Relaxed surfaces of Y11C6Na (R-3m)

Miller indices refer to the conventional cell with roughly a = 3.6 Å, c = 109.8 Å. A slab's termination, or an adsorbate's site, needn't be the most stable one. Unless it was free, the lattice is the bulk crystal's, which may come from another functional.

A (0001) slab (6 C, 1 Na and 11 Y atoms, net moment 0.4 μB), relaxed in r2SCAN with the first 13 atoms held:
18
Lattice="3.6435 0 0 -1.8217 3.1553 0 0 0 48.3837" pbc="T T F"
C 0 0 12.299
Y 1.822 1.052 13.929
C 0 2.104 15.482
Y 0 0 16.647
Y 0 2.104 19.941
Y 0 0 23.243
C 0 2.104 24.38
Y 1.822 1.052 25.966
C 0 0 27.551
Y 0 2.104 28.689
Y 0 0 31.99
Y 0 2.104 35.285
C 0 0 36.449
Na 0 0 7.919
Y 0 2.104 11.195
Y 1.822 1.052 37.985
C 0 2.104 39.651
Y 0 0 40.721

A (01-12) slab (24 C, 4 Na and 44 Y atoms, net moment 4.6 μB), relaxed in r2SCAN:
72
Lattice="3.6435 0 0 0 36.6919 0 0 0 30.0192" pbc="T T F"
Y 0 27.254 7.773
Y 0 33.717 8.13
C 1.822 26.203 8.683
Y 0 14.428 9.112
Y 1.822 30.409 9.099
C 1.822 34.65 9.154
Y 0 24.47 9.699
C 1.822 13.466 10.081
Na 1.822 17.815 10.24
Y 0 36.259 10.384
C 1.822 22.986 10.634
Y 1.822 27.12 10.895
Y 0 11.708 11.13
Y 1.822 33.47 11.234
Y 0 21.651 11.353
C 1.822 0.89 11.495
C 0 25.874 11.809
Y 1.822 5.597 11.88
C 1.822 10.295 12.065
Y 0 30.236 12.106
Y 1.822 14.394 12.274
C 0 34.564 12.312
Y 0 2.154 12.424
Y 1.822 24.212 12.746
Y 0 8.902 12.821
C 0 13.227 13.221
Na 0 17.866 13.41
Y 1.822 36.113 13.445
C 0 22.456 13.626
Y 0 26.833 14.023
Y 1.822 11.495 14.172
Y 0 33.355 14.396
C 0 0.995 14.528
Y 1.822 21.288 14.576
Y 0 5.421 14.802
C 1.822 25.601 14.967
C 0 9.824 15.052
Y 1.822 30.005 15.217
Y 0 14.137 15.443
C 1.822 34.43 15.492
Y 1.822 2.071 15.624
Y 0 23.931 15.847
Y 1.822 8.593 15.997
C 1.822 12.969 16.393
Na 1.822 17.56 16.609
Y 0 36.005 16.574
C 1.822 22.199 16.798
Y 1.822 26.524 17.199
Y 0 11.214 17.273
Y 1.822 33.272 17.595
C 1.822 0.861 17.707
Y 0 21.032 17.745
Y 1.822 5.19 17.913
C 0 25.131 17.955
Y 0 29.829 18.139
C 1.822 9.552 18.21
C 0 34.535 18.525
Y 1.822 13.774 18.666
Y 0 1.956 18.785
Y 1.822 23.717 18.889
Y 0 8.305 19.125
C 0 12.44 19.385
Y 1.822 35.858 19.635
Na 0 17.611 19.779
C 0 21.959 19.939
Y 1.822 10.955 20.321
C 0 0.776 20.865
Y 0 5.016 20.92
Y 1.822 20.998 20.907
C 0 9.222 21.336
Y 1.822 1.709 21.889
Y 1.822 8.171 22.247

A (1 0 -1 10) slab (24 C, 4 Na and 44 Y atoms, net moment 8.9 μB), relaxed in r2SCAN:
72
Lattice="3.6435 0 0 0 38.1116 0 0 0 26.9642" pbc="T T F"
Y 1.827 30.613 7.676
C 0.005 19.442 8.422
C 0.005 31.814 8.364
Y 0.005 1.915 8.545
Y 1.827 4.946 8.492
Y 1.827 21.108 8.843
Y 0.005 7.98 8.931
Y 1.827 33.742 9.013
Y 1.827 10.963 9.08
Y 1.827 18.122 9.097
Na 0.005 14.424 9.165
Y 1.827 24.598 9.47
Y 0.005 27.843 9.618
C 0.005 35.328 9.644
C 0.005 22.725 9.915
C 1.827 6.748 9.954
Y 1.827 36.838 10.089
C 0.005 10.063 10.199
Y 0.005 31.383 10.714
C 1.827 19.808 10.768
C 0.005 23.698 10.876
Y 1.827 2.458 11.422
C 1.827 32.761 11.394
Y 0.005 5.825 11.45
Y 1.827 8.81 11.873
Y 0.005 11.733 12.044
Na 1.827 15.427 12.037
Y 0.005 19.262 11.995
Y 0.005 34.594 11.957
Y 1.827 22.254 12.087
Y 0.005 25.35 12.512
Y 1.827 28.641 12.527
C 1.827 36.44 12.476
C 0.005 7.557 13.051
Y 0.005 37.8 13.178
C 1.827 10.875 13.326
C 0.005 21.111 13.607
Y 1.827 32.298 13.756
C 1.827 24.429 13.883
Y 0.005 3.345 14.407
Y 1.827 6.636 14.422
C 0.005 33.658 14.458
Y 0.005 9.733 14.847
Y 1.827 12.724 14.939
Na 0.005 16.559 14.896
Y 1.827 20.254 14.89
Y 1.827 35.504 14.977
Y 0.005 23.176 15.061
Y 1.827 26.162 15.484
Y 0.005 29.528 15.512
C 0.005 37.337 15.539
C 1.827 8.288 16.057
Y 1.827 0.603 16.22
C 0.005 12.178 16.166
C 1.827 21.924 16.735
Y 0.005 33.26 16.845
C 1.827 9.261 17.019
C 0.005 25.238 16.98
Y 1.827 4.143 17.316
C 1.827 34.769 17.29
Y 0.005 7.388 17.464
Y 0.005 13.864 17.837
Na 1.827 17.562 17.769
Y 0.005 21.023 17.853
Y 0.005 36.356 17.921
Y 1.827 24.007 18.003
Y 0.005 10.878 18.091
Y 0.005 27.04 18.442
Y 1.827 30.071 18.389
C 1.827 12.544 18.512
C 1.827 0.172 18.569
Y 0.005 1.373 19.258

A (10-11) slab (24 C, 4 Na and 44 Y atoms, net moment 4.3 μB), relaxed in r2SCAN with the first 44 atoms held:
72
Lattice="3.6435 0 0 -1.8217 36.6467 0 0 0 31.776" pbc="T T F"
Y 1.822 30.685 11.95
C 1.822 26.228 12.078
Y 1.822 21.945 12.201
Y 1.822 12.122 12.483
Y 1.822 0.091 12.829
Y 0 24.706 13.174
Y 0 14.883 13.456
C 0 10.6 13.579
Y 0 6.143 13.707
C 0 1.706 13.834
Y 1.822 34.046 13.958
Y 1.822 27.452 14.147
C 1.822 23.106 14.272
Na 1.822 18.459 14.406
C 1.822 13.812 14.539
Y 1.822 9.466 14.664
Y 1.822 2.873 14.853
C 0 35.213 14.977
Y 0 30.775 15.104
C 0 26.318 15.232
Y 0 22.036 15.355
Y 0 12.213 15.637
Y 0 0.181 15.983
Y 1.822 24.796 16.328
Y 1.822 14.973 16.61
C 1.822 10.69 16.733
Y 1.822 6.233 16.861
C 1.822 1.796 16.988
Y 0 34.136 17.112
Y 0 27.543 17.301
C 0 23.196 17.426
Na 0 18.55 17.56
C 0 13.903 17.693
Y 0 9.557 17.818
Y 0 2.963 18.007
C 1.822 35.303 18.131
Y 1.822 30.866 18.258
C 1.822 26.409 18.386
Y 1.822 22.126 18.509
Y 1.822 12.303 18.791
Y 1.822 0.272 19.137
Y 0 24.887 19.482
Y 0 15.064 19.764
C 0 10.781 19.887
Y 1.822 33.869 7.746
Y 1.822 27.144 7.948
C 0 34.897 8.676
Y 0 30.559 8.946
C 0 26.176 8.951
Y 1.822 36.607 9.78
Y 1.822 24.552 10.154
Y 1.822 14.659 10.311
C 1.822 1.384 10.791
Y 0 33.884 10.84
Y 0 27.368 11.02
Na 0 18.112 11.225
C 0 23.182 11.275
C 0 13.743 11.36
Y 0 2.697 11.608
C 1.822 35.072 11.802
Y 0 6.19 20.004
C 0 1.957 20.16
C 1.822 23.266 20.606
C 1.822 13.818 20.695
Na 1.822 18.898 20.732
Y 1.822 9.622 20.921
Y 1.822 3.007 21.168
Y 0 22.356 21.66
Y 0 12.44 21.802
Y 1.822 6.572 22.93
C 1.822 10.786 23.004
Y 0 9.824 24.011

A (01-15) slab (24 C, 4 Na and 44 Y atoms, net moment 4.3 μB), relaxed in r2SCAN with the first 45 atoms held:
72
Lattice="3.6435 0 0 1.8217 37.0071 0 0 0 31.483" pbc="T T F"
C 1.822 11.884 11.958
Y 1.822 28.951 12.283
C 3.643 36.634 12.323
Y 3.643 22.851 12.469
Na 1.822 16.486 12.618
Y 3.643 10.121 12.767
C 1.822 33.345 12.913
Y 1.822 4.02 12.954
C 1.822 21.087 13.279
Y 3.643 0.603 13.526
C 1.822 8.434 13.587
Y 1.822 25.391 13.897
Y 1.822 12.675 14.196
Y 3.643 19.848 14.163
Y 3.643 34.765 14.18
Y 3.643 7.132 14.463
C 3.643 24.089 14.772
Y 1.822 31.92 14.834
C 3.643 11.436 15.081
Y 3.643 28.503 15.406
C 1.822 36.185 15.446
Y 1.822 22.403 15.593
Na 3.643 16.037 15.741
Y 1.822 9.672 15.89
C 3.643 32.897 16.037
Y 3.643 3.572 16.077
C 3.643 20.639 16.402
Y 1.822 0.154 16.649
C 3.643 7.986 16.711
Y 3.643 24.943 17.02
Y 3.643 12.227 17.32
Y 1.822 19.4 17.287
Y 1.822 34.317 17.303
Y 1.822 6.684 17.586
C 1.822 23.641 17.896
Y 3.643 31.472 17.957
C 1.822 10.988 18.204
Y 1.822 28.054 18.529
C 3.643 35.737 18.57
Y 3.643 21.954 18.716
Na 1.822 15.589 18.865
Y 3.643 9.224 19.014
Y 1.822 3.124 19.2
C 1.822 32.448 19.16
C 1.822 20.19 19.525
Y 1.822 26.272 7.757
C 3.643 25.133 8.565
Y 1.822 32.945 8.691
Y 3.643 29.43 9.314
Y 1.822 23.334 9.453
C 3.643 33.797 9.793
C 3.643 21.767 10.298
Y 3.643 25.909 10.826
Y 1.822 20.408 10.949
Y 3.643 12.999 11.094
Y 1.822 35.313 11.143
C 1.822 24.597 11.636
Y 3.643 32.375 11.717
C 1.822 7.474 19.842
Y 1.822 36.707 19.766
Y 3.643 33.768 20.34
Y 3.643 19.072 20.417
Y 1.822 11.676 20.542
Y 3.643 6.167 20.658
C 3.643 10.298 21.188
C 1.822 35.283 21.69
Na 3.643 15.423 21.909
Y 1.822 8.744 22.031
Y 3.643 2.647 22.17
Y 3.643 36.136 22.791
C 3.643 6.936 22.92
Y 1.822 5.8 23.727

A (10-17) slab (24 C, 4 Na and 44 Y atoms, net moment 4.4 μB), relaxed in r2SCAN with the first 43 atoms held:
72
Lattice="3.6435 0 0 -1.8217 37.3641 0 0 0 31.2195" pbc="T T F"
C 1.822 25.014 12.004
Y 1.822 13.442 12.184
Y 1.822 1.219 12.495
Na 0 17.128 12.516
Y 1.822 33.037 12.537
Y 1.822 20.813 12.848
C 1.822 9.242 13.028
Y 0 23.698 13.341
C 0 34.359 13.344
C 0 12.57 13.432
Y 1.822 26.57 13.837
Y 1.822 4.87 13.907
Y 1.822 36.121 14.063
Y 0 30.007 14.219
Y 0 8.307 14.289
C 1.822 22.307 14.694
C 1.822 0.518 14.782
Y 1.822 11.179 14.785
C 0 25.635 15.098
Y 0 14.064 15.278
Y 0 1.841 15.589
Na 1.822 17.749 15.61
Y 0 33.658 15.631
Y 0 21.435 15.942
C 0 9.863 16.122
Y 1.822 24.32 16.435
C 1.822 34.981 16.438
C 1.822 13.192 16.526
Y 0 27.192 16.93
Y 0 5.492 17.001
Y 0 36.742 17.156
Y 1.822 30.629 17.312
Y 1.822 8.929 17.383
C 0 22.929 17.787
C 0 1.14 17.875
Y 0 11.8 17.878
C 1.822 26.257 18.191
Y 1.822 14.686 18.371
Y 1.822 2.462 18.682
Na 0 18.371 18.703
Y 1.822 34.28 18.724
Y 1.822 22.057 19.035
C 1.822 10.485 19.215
Y 1.822 25.274 7.782
Y 0 28.655 8.296
C 0 24.493 8.936
Y 0 12.538 9.145
Na 1.822 15.929 9.401
Y 0 32.522 9.429
C 1.822 33.683 10.262
C 1.822 11.898 10.357
Y 1.822 23.063 10.396
Y 0 25.99 10.794
Y 1.822 29.548 11.107
Y 0 35.562 11.077
C 0 21.887 11.718
Y 0 10.455 11.802
C 1.822 37.135 11.86
Y 0 25.047 19.414
C 0 35.728 19.359
C 0 13.614 19.501
Y 1.822 5.952 20.112
Y 1.822 37.301 20.142
Y 0 9.512 20.427
Y 1.822 12.441 20.824
C 1.822 23.582 20.872
C 1.822 1.816 20.958
Y 0 2.977 21.791
Y 0 22.964 22.083
C 0 11.009 22.284
Y 0 6.848 22.923
Y 1.822 10.232 23.44

A (1 0 -1 10) slab (24 C, 4 Na and 44 Y atoms, net moment 4.8 μB), relaxed in r2SCAN with the first 42 atoms held:
72
Lattice="3.6435 0 0 0 38.1116 0 0 0 30.5277" pbc="T T F"
C 1.822 5.142 11.865
C 0 8.492 11.998
Y 1.822 35.214 11.985
C 1.822 18.299 12.465
Y 0 29.689 12.477
C 0 21.649 12.597
Y 1.822 0.856 13.096
Y 0 4.313 13.197
C 1.822 31.073 13.174
Y 1.822 7.215 13.458
Y 0 10.131 13.716
Na 1.822 13.831 13.747
Y 0 32.887 13.747
Y 0 17.531 13.779
Y 1.822 20.447 14.036
Y 0 23.349 14.297
C 1.822 34.701 14.321
Y 1.822 26.806 14.399
C 0 6.013 14.898
C 1.822 9.363 15.03
Y 0 36.085 15.018
C 0 19.17 15.497
Y 1.822 30.56 15.51
C 1.822 22.52 15.63
Y 0 1.727 16.129
Y 1.822 5.184 16.23
C 0 31.943 16.207
Y 0 8.086 16.491
Y 1.822 11.002 16.748
Na 0 14.702 16.78
Y 1.822 18.402 16.812
Y 1.822 33.758 16.78
Y 0 21.318 17.069
Y 1.822 24.22 17.33
Y 0 27.677 17.432
C 0 35.572 17.354
C 1.822 6.883 17.931
C 0 10.234 18.063
Y 1.822 36.955 18.051
C 1.822 20.041 18.53
Y 0 31.431 18.543
C 0 23.391 18.662
Na 1.822 11.288 7.598
Y 0 7.959 7.675
Y 0 21.523 8.364
Y 1.822 24.965 8.603
C 1.822 7.455 8.954
Y 1.822 28.916 9.426
C 1.822 20.823 9.578
C 0 30.144 10.157
Y 0 6.185 10.529
Y 1.822 9.162 10.628
Na 0 12.668 10.681
Y 1.822 32.087 10.816
Y 0 19.492 11.117
Y 1.822 22.488 11.293
Y 0 26.081 11.337
C 0 33.718 11.469
C 1.822 32.926 19.058
Y 1.822 2.455 19.192
Y 0 6.05 19.237
Y 1.822 9.049 19.41
Y 0 34.558 19.712
Y 0 19.374 19.878
Y 1.822 22.356 19.998
C 1.822 36.5 20.371
C 0 7.712 20.953
Y 0 37.728 21.102
C 0 21.045 21.566
Y 0 3.575 21.923
Y 1.822 7.02 22.168
Y 1.822 20.581 22.853

A (0 1 -1 11) slab (24 C, 4 Na and 44 Y atoms, net moment 4.5 μB), relaxed in r2SCAN with the first 48 atoms held:
72
Lattice="3.6435 0 0 1.8217 38.4152 0 0 0 31.965" pbc="T T F"
Na 3.643 11.13 11.98
C 1.822 28.667 12.004
C 3.643 32.008 11.956
C 3.643 19.232 12.333
Y 3.643 7.113 12.918
Y 1.822 17.435 12.869
Y 1.822 32.776 13.302
Y 3.643 36.241 13.293
C 3.643 15.563 13.38
Y 3.643 29.862 13.485
C 1.822 5.747 13.589
Y 3.643 23.484 13.676
Y 1.822 26.949 13.668
Y 3.643 3.875 14.101
Y 1.822 14.196 14.052
C 1.822 2.078 14.636
Y 3.643 19.709 14.69
Na 1.822 10.18 14.989
C 3.643 27.717 15.013
C 1.822 31.058 14.965
Y 3.643 0.65 15.289
C 1.822 18.282 15.342
Y 1.822 6.163 15.927
Y 3.643 16.484 15.877
Y 3.643 31.825 16.311
Y 1.822 35.291 16.302
C 1.822 14.613 16.389
Y 1.822 28.912 16.494
C 3.643 4.797 16.598
Y 1.822 22.534 16.685
Y 3.643 25.999 16.677
Y 1.822 2.925 17.11
Y 3.643 13.246 17.061
C 3.643 1.127 17.645
Y 1.822 18.759 17.699
Na 3.643 9.229 17.998
C 1.822 26.767 18.022
C 3.643 30.107 17.974
Y 3.643 38.115 18.297
C 3.643 17.332 18.351
Y 3.643 5.213 18.935
Y 1.822 15.534 18.886
Y 1.822 30.875 19.32
Y 3.643 34.34 19.311
C 3.643 13.662 19.398
Y 3.643 27.962 19.502
C 1.822 3.846 19.607
Y 1.822 12.296 20.07
Y 1.822 28.93 7.769
Y 3.643 25.504 7.933
Y 3.643 21.591 8.696
C 3.643 29.583 8.998
C 1.822 20.334 9.397
Y 3.643 18.409 9.955
C 1.822 16.714 10.539
Y 1.822 24.325 10.648
Y 1.822 30.881 10.585
Y 3.643 27.886 10.683
Y 3.643 15.276 10.966
Y 1.822 20.686 11.736
Y 3.643 1.965 20.09
C 1.822 0.111 20.648
C 1.822 29.204 21.023
Na 1.822 8.316 21.062
Y 1.822 37.103 21.242
Y 1.822 4.13 22.003
Y 1.822 33.413 22.172
Y 3.643 29.9 22.254
C 3.643 2.682 22.421
Y 1.822 1.008 23.004
C 1.822 37.501 23.597
Y 3.643 36.252 24.22
